Relaxed surfaces of Sr5Bi3 (P63/mcm)

Miller indices refer to the conventional cell with roughly a = 9.7 Å, c = 7.6 Å. A slab's termination, or an adsorbate's site, needn't be the most stable one. Unless it was free, the lattice is the bulk crystal's, which may come from another functional.

A (10-10) slab (12 Bi and 20 Sr atoms, net moment 3.9 μB), relaxed in r2SCAN+rVV10 with the first 12 atoms held:
32
Lattice="7.4794 0 0 0 9.6723 0 0 0 30.0433" pbc="T T F"
Bi 1.87 2.949 12.807
Bi 5.61 6.724 12.807
Sr 0 0 13.284
Sr 3.74 0 13.284
Sr 5.61 3.618 13.967
Sr 1.87 6.054 13.967
Bi 5.61 1.061 16.076
Sr 1.87 2.4 16.076
Sr 5.61 7.272 16.076
Bi 1.87 8.611 16.076
Sr 5.61 3.618 18.186
Sr 1.87 6.054 18.186
Sr 5.61 2.986 7.478
Sr 1.87 6.686 7.478
Bi 1.87 3.479 7.685
Bi 5.61 6.194 7.685
Sr 1.87 1.252 9.928
Sr 5.61 8.42 9.928
Sr 0 4.836 10.432
Sr 3.74 4.836 10.432
Bi 5.61 1.889 10.82
Bi 1.87 7.783 10.82
Sr 0 0 18.901
Sr 3.74 0 18.901
Bi 1.87 2.956 19.314
Bi 5.61 6.716 19.314
Bi 5.61 1.851 21.353
Bi 1.87 7.821 21.353
Sr 0 4.836 21.625
Sr 3.74 4.836 21.625
Sr 1.87 1.329 22.261
Sr 5.61 8.343 22.261

A (11-20) slab (18 Bi and 30 Sr atoms, net moment 5.8 μB), relaxed in r2SCAN+rVV10:
48
Lattice="7.4794 0 0 0 16.7529 0 0 0 29.9084" pbc="T T F"
Sr 3.504 3.014 7.97
Sr 3.504 13.739 7.97
Bi 2.329 0 8.695
Sr 6.066 5.955 8.911
Sr 6.066 10.798 8.911
Bi 1.826 5.243 9.599
Bi 1.826 11.51 9.599
Sr 5.47 0 10.076
Sr 2.164 8.376 10.202
Bi 5.575 3.225 10.721
Bi 5.575 13.528 10.721
Sr 1.571 2.179 11.172
Bi 5.636 8.376 11.233
Sr 1.571 14.574 11.172
Sr 3.722 5.514 12.465
Sr 3.722 11.239 12.465
Sr 7.472 5.644 12.57
Sr 7.472 11.108 12.57
Bi 1.921 8.376 13.606
Sr 5.549 2.157 13.805
Sr 5.549 14.596 13.805
Bi 1.819 3.218 14.385
Bi 1.819 13.535 14.385
Sr 5.46 8.376 14.842
Sr 1.72 0 15.067
Bi 5.559 5.159 15.523
Bi 5.559 11.594 15.523
Sr 1.809 6.219 16.103
Sr 1.809 10.534 16.103
Bi 5.661 0 16.302
Sr 3.732 2.732 17.338
Sr 3.732 14.021 17.338
Sr 7.462 2.862 17.444
Sr 7.462 13.891 17.444
Bi 1.896 0 18.676
Sr 5.31 6.198 18.736
Sr 5.31 10.555 18.736
Bi 1.836 5.152 19.187
Bi 1.836 11.601 19.187
Sr 5.904 0 19.707
Sr 1.731 8.376 19.833
Bi 5.566 3.133 20.31
Bi 5.566 13.62 20.31
Sr 2.327 2.422 20.997
Sr 2.327 14.331 20.997
Bi 6.069 8.376 21.214
Sr 7.244 5.363 21.939
Sr 7.244 11.39 21.939

A (10-11) slab (12 Bi and 20 Sr atoms, net moment 3.8 μB), relaxed in r2SCAN+rVV10:
32
Lattice="9.6723 0 0 4.8361 11.2297 0 0 0 26.5375" pbc="T T F"
Sr 3.658 1.172 8.169
Bi 11.284 10.713 8.299
Sr 9.123 8.135 8.575
Bi 8.666 4.837 9.046
Sr 9.063 1.457 9.152
Sr 2.269 5.251 9.36
Bi 6.682 10.11 9.778
Sr 13.265 9.132 10.515
Sr 6.104 3.788 10.783
Bi 3.049 2.71 11.277
Sr 9.764 10.789 11.385
Bi 10.719 7.465 11.884
Sr 7.249 7.6 11.96
Sr 9.682 4.106 12.273
Bi 7.781 1.164 12.428
Sr 1.296 0.336 13.025
Sr 3.54 5.912 13.513
Bi 6.727 5.084 14.109
Sr 4.826 2.142 14.264
Sr 12.095 9.878 14.578
Bi 8.625 10.013 14.654
Sr 9.58 6.689 15.152
Bi 1.787 3.538 15.26
Sr 8.405 2.46 15.754
Sr 6.079 8.346 16.023
Bi 12.662 7.368 16.759
Sr 2.567 0.997 17.178
Sr 5.445 4.791 17.386
Bi 5.842 1.412 17.491
Sr 10.221 9.342 17.963
Bi 8.061 6.765 18.238
Sr 10.85 5.076 18.369

A (21-31) slab (24 Bi and 40 Sr atoms, net moment 7.2 μB), relaxed in r2SCAN+rVV10 with the first 22 atoms held:
64
Lattice="12.2268 0 0 5.3249 16.9989 0 0 0 27.2407" pbc="T T F"
Sr 5.145 14.024 11.444
Sr 9.151 13.049 11.677
Bi 6.418 1.852 11.753
Bi 10.384 3.297 12.572
Sr 12.976 9.099 12.648
Sr 4.756 8.123 12.881
Sr 11.438 15.623 13.134
Bi 14.915 15.106 13.39
Bi 6.514 11.626 13.531
Sr 12.407 0.896 13.636
Sr 7.646 5.139 13.615
Sr 13.731 5.158 13.626
Sr 8.97 9.401 13.604
Bi 7.962 15.67 13.71
Bi 11.788 12.19 13.851
Sr 15.264 11.673 14.106
Sr 4.395 2.174 14.36
Sr 8.401 1.198 14.592
Bi 10.993 7 14.669
Bi 2.733 8.445 15.487
Sr 5.325 14.247 15.564
Sr 9.331 13.272 15.796
Sr 5.743 16.706 7.72
Bi 9.772 1.64 7.861
Sr 10.082 12.638 7.996
Sr 6.215 0.888 8.135
Bi 2.968 2 8.145
Sr 12.961 9.207 8.59
Sr 4.167 7.608 8.937
Bi 7.134 13.732 8.886
Sr 12.423 3.084 9.727
Bi 11.429 15.076 9.766
Sr 8.307 3.792 9.862
Sr 6.79 10.489 10.157
Bi 10.338 10.08 10.37
Bi 13.734 6.355 10.456
Bi 6.962 6.834 10.619
Sr 8.536 16.755 10.552
Sr 9.202 0.091 10.727
Sr 4.106 3.983 10.661
Bi 3.355 10.443 10.679
Sr 13.231 12.716 10.872
Sr 10.464 6.673 11.221
Sr 10.913 3.624 16.02
Sr 13.471 14.58 16.368
Sr 12.175 10.206 16.513
Bi 2.189 3.463 16.622
Sr 5.044 6.314 16.58
Bi 11.12 16.853 16.562
Sr 5.939 10.541 16.689
Bi 7.643 3.942 16.785
Bi 11.04 0.217 16.871
Sr 7.685 16.807 17.084
Sr 13.07 6.505 17.378
Sr 8.954 7.213 17.513
Bi 15.274 12.22 17.474
Sr 4.984 2.689 18.304
Bi 7.341 13.564 18.355
Sr 8.416 1.09 18.65
Bi 6.182 8.297 19.096
Sr 15.163 9.409 19.105
Sr 16.62 14.657 19.245
Bi 11.605 8.657 19.38
Sr 8.733 10.59 19.521

A (21-32) slab (30 Bi and 50 Sr atoms, net moment 5.8 μB), relaxed in r2SCAN+rVV10 with the first 32 atoms held:
80
Lattice="12.2268 0 0 3.0762 20.5107 0 0 0 28.681" pbc="T T F"
Bi 1.887 9.105 12.337
Sr 5.364 9.682 12.327
Sr 6.902 19.937 12.327
Sr 7.832 0.407 12.533
Bi 5.059 13.19 12.454
Sr 7.082 15.816 12.515
Bi 8.84 9.479 12.867
Sr 4.581 3.407 13.123
Sr 10.722 3.42 13.141
Bi 9.539 17.859 13.397
Sr 7.471 6.42 13.732
Sr 11.297 11.522 13.75
Bi 13.32 14.148 13.81
Sr 11.477 7.401 13.938
Sr 13.015 17.656 13.938
Bi 4.265 18.233 13.928
Sr 1.538 1.133 14.743
Sr 3.076 11.388 14.743
Bi 10.289 0.556 14.754
Bi 1.234 4.641 14.871
Sr 3.257 7.267 14.931
Sr 7.082 12.369 14.949
Bi 5.014 0.93 15.284
Sr 3.831 15.369 15.54
Sr 9.973 15.382 15.558
Bi 5.713 9.31 15.814
Sr 6.722 18.382 16.148
Sr 7.471 2.974 16.166
Bi 9.494 5.599 16.227
Bi 12.666 9.685 16.344
Sr 9.19 9.108 16.354
Sr 10.728 19.363 16.354
Sr 14.708 17.498 8.156
Bi 14.365 14.399 8.612
Sr 2.878 0.301 8.709
Sr 5.491 14.13 8.793
Bi 5.676 10.533 9.044
Sr 3.485 8.174 9.08
Sr 4.094 3.983 9.156
Bi 8.632 14.954 9.506
Sr 7.562 7.848 9.778
Bi 5.47 17.866 9.764
Sr 9.324 18.134 9.828
Bi 5.826 1.202 9.929
Sr 7.855 3.842 10.158
Sr 11.41 9.094 10.413
Sr 2.543 11.966 10.626
Bi 12.631 18.289 10.579
Sr 11.659 14.944 10.72
Sr 8.099 12.094 10.838
Bi 10.249 5.98 10.964
Bi 1.755 2.242 11.253
Bi 5.073 6.222 11.41
Sr 1.436 5.563 11.475
Sr 3.162 15.906 11.531
Sr 15.129 20.082 11.49
Sr 11.391 2.883 17.15
Sr 13.118 13.226 17.206
Sr 14.727 19.218 17.191
Bi 9.481 12.567 17.271
Bi 12.798 16.547 17.428
Bi 4.304 12.809 17.717
Sr 6.454 6.695 17.843
Sr 2.895 3.845 17.961
Bi 1.922 0.501 18.102
Sr 12.011 6.824 18.055
Sr 3.143 9.695 18.268
Sr 6.698 14.948 18.523
Bi 8.728 17.588 18.752
Sr 5.229 0.656 18.853
Bi 9.083 0.924 18.917
Sr 6.992 10.941 18.903
Bi 5.922 3.836 19.175
Sr 10.459 14.806 19.525
Bi 8.877 8.257 19.637
Sr 11.069 10.616 19.601
Sr 9.062 4.659 19.888
Sr 11.676 18.489 19.972
Bi 12.415 4.391 20.069
Sr 12.072 1.292 20.526
